Relaxed structures: Cd2InSbO6

In Cd2InSbO6, one Cd atom in 6 (3-fold site) was replaced by Li, Al or Zn. All runs used one cell of 30 atoms, in which the atoms and the lattice relaxed.

Li substituting for Cd (3-fold site) in Cd2InSbO6 (R3), 1 in 6, spin-polarized, relaxed in r2SCAN (VASP):
30
Lattice="2.7604 4.7812 0 2.7604 -4.7812 0 0 0 -14.1248" pbc="T T T"
O 3.629 -2.935 -13.658
O 1.165 -1.675 -13.658
O 3.488 -0.171 -13.658
In 2.76 1.594 -12.704
Cd 2.76 -1.594 -11.788
O 1.688 0.272 -11.22
O 4.441 1.326 -11.22
O 2.152 3.183 -11.22
Sb 0 0 -10.216
Cd 2.76 1.594 -9.442
O 3.373 -3.341 -8.951
O 0.941 -1.251 -8.951
O 3.967 -0.19 -8.951
In 2.76 -1.594 -7.901
Cd 0 0 -6.995
O 2.167 0.013 -6.511
O 4.426 1.87 -6.511
O 1.688 2.898 -6.511
Sb 2.76 1.594 -5.479
Cd 2.76 -1.594 -4.639
O 3.725 0.345 -4.237
O 1.197 1.383 -4.237
O 3.36 3.053 -4.237
In 0 0 -3.113
Cd 2.76 1.594 -2.289
O 2.146 -3.144 -1.813
O 4.41 -1.351 -1.813
O 1.725 -0.286 -1.813
Sb 2.76 -1.594 -0.752
Li 0 0 -0.02

Li substituting for Cd (3-fold site) in Cd2InSbO6 (R3), 1 in 6, spin-polarized, relaxed in PBEsol (VASP):
30
Lattice="2.7587 4.7782 0 2.7587 -4.7782 0 0 0 -14.1457" pbc="T T T"
O 3.614 -2.948 -13.666
O 1.157 -1.656 -13.666
O 3.505 -0.174 -13.666
In 2.759 1.593 -12.749
Cd 2.759 -1.593 -11.828
O 1.705 0.267 -11.234
O 4.434 1.343 -11.234
O 2.137 3.168 -11.234
Sb 0 0 -10.236
Cd 2.759 1.593 -9.493
O 3.391 -3.344 -8.949
O 0.925 -1.264 -8.949
O 3.96 -0.169 -8.949
In 2.759 -1.593 -7.922
Cd 0 0 -7.024
O 1.685 -2.915 -6.514
O 4.441 -1.861 -6.514
O 2.15 -0.002 -6.514
Sb 2.759 1.593 -5.488
Cd 2.759 -1.593 -4.668
O 3.711 0.331 -4.231
O 1.19 1.399 -4.231
O 3.376 3.048 -4.231
In 0 0 -3.118
Cd 2.759 1.593 -2.301
O 2.13 -3.157 -1.809
O 4.428 -1.356 -1.809
O 1.719 -0.266 -1.809
Sb 2.759 -1.593 -0.749
Li 0 0 -0.037

Al substituting for Cd (3-fold site) in Cd2InSbO6 (R3), 1 in 6, relaxed in r2SCAN (VASP):
30
Lattice="2.7396 4.7451 0 2.7396 -4.7451 0 0 0 -14.4401" pbc="T T T"
O 3.507 -3.152 -13.975
O 0.996 -1.461 -13.975
O 3.716 -0.132 -13.975
In 2.74 1.582 -12.96
Cd 2.74 -1.582 -11.808
O 1.685 0.288 -11.474
O 4.387 1.316 -11.474
O 2.147 3.141 -11.474
Sb 0 0 -10.466
Cd 2.74 1.582 -9.667
O 3.332 -3.298 -9.189
O 0.957 -1.237 -9.189
O 3.93 -0.21 -9.189
In 2.74 -1.582 -8.09
Cd 0 0 -7.274
O 2.137 0.009 -6.653
O 4.402 1.846 -6.653
O 1.679 2.889 -6.653
Sb 2.74 1.582 -5.61
Cd 2.74 -1.582 -4.908
O 3.644 0.328 -4.301
O 1.202 1.425 -4.301
O 3.373 2.991 -4.301
In 0 0 -3.332
Cd 2.74 1.582 -2.376
O 2.143 -3.296 -1.664
O 4.523 -1.241 -1.664
O 1.553 -0.208 -1.664
Sb 2.74 -1.582 -0.664
Al 0 0 -0.373

Al substituting for Cd (3-fold site) in Cd2InSbO6 (R3), 1 in 6, relaxed in PBEsol (VASP):
30
Lattice="2.7401 4.746 0 2.7401 -4.746 0 0 0 -14.4337" pbc="T T T"
O 3.506 -3.152 -13.961
O 0.998 -1.46 -13.961
O 3.717 -0.134 -13.961
In 2.74 1.582 -12.965
Cd 2.74 -1.582 -11.828
O 1.702 0.281 -11.475
O 4.386 1.333 -11.475
O 2.133 3.132 -11.475
Sb 0 0 -10.465
Cd 2.74 1.582 -9.682
O 3.352 -3.304 -9.173
O 0.943 -1.251 -9.173
O 3.925 -0.191 -9.173
In 2.74 -1.582 -8.094
Cd 0 0 -7.279
O 1.682 -2.907 -6.646
O 4.417 -1.836 -6.646
O 2.122 -0.003 -6.646
Sb 2.74 1.582 -5.607
Cd 2.74 -1.582 -4.917
O 3.629 0.316 -4.28
O 1.199 1.445 -4.28
O 3.392 2.985 -4.28
In 0 0 -3.339
Cd 2.74 1.582 -2.378
O 2.133 -3.305 -1.664
O 4.536 -1.246 -1.664
O 1.551 -0.195 -1.664
Sb 2.74 -1.582 -0.669
Al 0 0 -0.375

Zn substituting for Cd (3-fold site) in Cd2InSbO6 (R3), 1 in 6, relaxed in r2SCAN (VASP):
30
Lattice="2.7528 4.768 0 2.7528 -4.768 0 0 0 -14.1954" pbc="T T T"
O 3.596 -2.984 -13.729
O 1.123 -1.622 -13.729
O 3.54 -0.162 -13.729
In 2.753 1.589 -12.733
Cd 2.753 -1.589 -11.739
O 1.678 0.282 -11.288
O 4.422 1.312 -11.288
O 2.158 3.173 -11.288
Sb 0 0 -10.277
Cd 2.753 1.589 -9.48
O 3.356 -3.323 -9.012
O 0.95 -1.244 -9.012
O 3.953 -0.2 -9.012
In 2.753 -1.589 -7.948
Cd 0 0 -7.075
O 2.158 0.013 -6.542
O 4.415 1.863 -6.542
O 1.685 2.892 -6.542
Sb 2.753 1.589 -5.506
Cd 2.753 -1.589 -4.73
O 3.697 0.339 -4.247
O 1.198 1.397 -4.247
O 3.364 3.032 -4.247
In 0 0 -3.188
Cd 2.753 1.589 -2.308
O 2.149 -3.184 -1.76
O 4.436 -1.315 -1.76
O 1.674 -0.269 -1.76
Sb 2.753 -1.589 -0.735
Zn 0 0 -0.119

Zn substituting for Cd (3-fold site) in Cd2InSbO6 (R3), 1 in 6, relaxed in PBEsol (VASP):
30
Lattice="2.7523 4.7671 0 2.7523 -4.7671 0 0 0 -14.2091" pbc="T T T"
O 3.586 -2.994 -13.731
O 1.119 -1.609 -13.731
O 3.552 -0.164 -13.731
In 2.752 1.589 -12.758
Cd 2.752 -1.589 -11.772
O 1.696 0.275 -11.298
O 4.418 1.331 -11.298
O 2.143 3.16 -11.298
Sb 0 0 -10.291
Cd 2.752 1.589 -9.513
O 3.374 -3.328 -9.009
O 0.935 -1.258 -9.009
O 3.948 -0.181 -9.009
In 2.752 -1.589 -7.966
Cd 0 0 -7.098
O 1.681 -2.912 -6.545
O 2.142 0 -6.545
O 1.682 2.912 -6.545
Sb 2.752 1.589 -5.513
Cd 2.752 -1.589 -4.759
O 3.681 0.325 -4.235
O 1.193 1.417 -4.235
O 3.383 3.025 -4.235
In 0 0 -3.201
Cd 2.752 1.589 -2.32
O 2.135 -3.201 -1.753
O 4.457 -1.317 -1.753
O 1.665 -0.249 -1.753
Sb 2.752 -1.589 -0.737
Zn 0 0 -0.143
